Relaxed structures: Fm-3m Cu(110) on P-3m1 MgCl2(0001)

5 cells of Cu(110) on 4 of MgCl2(0001), with [001] along [11-20]; the film is strained by +1.3% and −0.8% in the plane and −0.2% along its normal. The learned potential PET-MAD placed the film on the substrate, for up to three pairs of terminations. DFT then relaxed up to 6 Å on each side of the interface, with the rest of the substrate held and the rest of the film rigid, and the same atoms of each slab alone.

The interface (Cl32Cu50Mg16), relaxed in r2SCAN+rVV10:
98
Lattice="3.6148 0 0 0 12.5219 0 0 0 48" pbc="T T F"
Cl 1.804 1.04 7.072
Cl 3.611 4.17 7.072
Cl 1.804 7.301 7.072
Cl 3.611 10.431 7.072
Mg 1.801 3.126 8.45
Mg 3.608 6.256 8.45
Mg 1.801 9.387 8.45
Mg 3.608 12.517 8.45
Cl 3.61 2.082 9.815
Cl 1.803 5.213 9.815
Cl 3.61 8.343 9.815
Cl 1.803 11.474 9.815
Cl 1.807 1.044 12.908
Cl 0 4.174 12.908
Cl 1.807 7.304 12.908
Cl 0 10.435 12.908
Mg 0 0 14.274
Mg 1.807 3.13 14.274
Mg 0 6.261 14.274
Mg 1.807 9.391 14.274
Cl 0 2.087 15.64
Cl 1.807 5.218 15.64
Cl 0 8.348 15.64
Cl 1.807 11.478 15.64
Cl 1.807 1.044 18.753
Cl 0 4.174 18.753
Cl 1.807 7.304 18.753
Cl 0 10.435 18.753
Mg 0 0 20.119
Mg 1.807 3.13 20.119
Mg 0 6.261 20.119
Mg 1.807 9.391 20.119
Cl 0 2.087 21.485
Cl 1.807 5.218 21.485
Cl 0 8.348 21.485
Cl 1.807 11.478 21.485
Cl 0.008 10.447 24.436
Cl 1.816 1.069 24.452
Cl 0.009 4.18 24.453
Cl 1.817 7.324 24.456
Mg 0.009 0.008 25.804
Mg 1.816 3.15 25.825
Mg 0.01 6.271 25.816
Mg 1.816 9.418 25.811
Cl 0.011 2.088 27.195
Cl 1.816 5.234 27.175
Cl 0.011 8.379 27.186
Cl 1.815 11.496 27.166
Cu 0.092 1.592 29.968
Cu 0.092 4.101 30.016
Cu 0.092 6.587 30.02
Cu 0.092 9.092 29.979
Cu 0.093 11.601 29.993
Cu 1.9 0.337 31.097
Cu 1.899 2.839 31.108
Cu 1.9 5.343 31.125
Cu 1.899 7.847 31.115
Cu 1.9 10.347 31.101
Cu 0.092 1.586 32.402
Cu 0.092 4.089 32.431
Cu 0.092 6.598 32.434
Cu 0.092 9.102 32.409
Cu 0.092 11.605 32.415
Cu 1.9 0.334 33.646
Cu 1.9 10.355 33.648
Cu 1.9 2.836 33.652
Cu 1.899 5.343 33.66
Cu 1.9 7.851 33.655
Cu 0.092 1.585 34.896
Cu 0.092 4.089 34.907
Cu 0.092 6.597 34.909
Cu 0.092 9.103 34.899
Cu 0.092 11.605 34.901
Cu 1.9 0.335 36.162
Cu 1.9 2.839 36.162
Cu 1.9 5.344 36.162
Cu 1.9 7.848 36.162
Cu 1.9 10.352 36.162
Cu 0.092 1.587 37.396
Cu 0.092 4.092 37.396
Cu 0.092 6.596 37.396
Cu 0.092 9.1 37.396
Cu 0.092 11.605 37.396
Cu 1.9 0.336 38.625
Cu 1.9 2.841 38.625
Cu 1.9 5.345 38.625
Cu 1.9 7.849 38.625
Cu 1.9 10.354 38.625
Cu 0.091 1.585 39.922
Cu 0.091 4.089 39.922
Cu 0.091 6.594 39.922
Cu 0.091 9.098 39.922
Cu 0.091 11.602 39.922
Cu 1.898 0.331 41.046
Cu 1.898 2.835 41.046
Cu 1.898 5.34 41.046
Cu 1.898 7.844 41.046
Cu 1.898 10.348 41.046

The strained slab of Fm-3m Cu(110) alone (Cu50), relaxed in r2SCAN+rVV10:
50
Lattice="3.6148 0 0 0 12.5219 0 0 0 25.6" pbc="T T F"
Cu 0.091 1.585 7.252
Cu 0.091 4.089 7.252
Cu 0.091 6.594 7.252
Cu 0.091 9.098 7.252
Cu 0.091 11.602 7.252
Cu 1.899 0.333 8.368
Cu 1.899 2.837 8.368
Cu 1.899 5.342 8.368
Cu 1.899 7.846 8.368
Cu 1.899 10.351 8.368
Cu 0.091 1.586 9.682
Cu 0.091 4.09 9.682
Cu 0.091 6.595 9.682
Cu 0.091 9.099 9.682
Cu 0.091 11.603 9.682
Cu 1.899 0.334 10.913
Cu 1.899 2.838 10.913
Cu 1.899 5.343 10.913
Cu 1.899 7.847 10.913
Cu 1.899 10.351 10.913
Cu 0.091 1.586 12.166
Cu 0.091 4.09 12.166
Cu 0.091 6.595 12.166
Cu 0.091 9.099 12.166
Cu 0.091 11.604 12.166
Cu 1.899 0.334 13.421
Cu 1.899 2.838 13.421
Cu 1.899 5.343 13.421
Cu 1.899 7.847 13.421
Cu 1.899 10.351 13.421
Cu 0.091 1.586 14.654
Cu 0.091 4.09 14.654
Cu 0.091 6.595 14.654
Cu 0.091 9.099 14.654
Cu 0.091 11.604 14.654
Cu 1.899 0.335 15.884
Cu 1.899 2.839 15.884
Cu 1.899 5.344 15.884
Cu 1.899 7.848 15.884
Cu 1.899 10.352 15.884
Cu 0.09 1.584 17.18
Cu 0.09 4.088 17.18
Cu 0.09 6.592 17.18
Cu 0.09 9.097 17.18
Cu 0.09 11.601 17.18
Cu 1.897 0.33 18.304
Cu 1.897 2.834 18.304
Cu 1.897 5.338 18.304
Cu 1.897 7.843 18.304
Cu 1.897 10.347 18.304
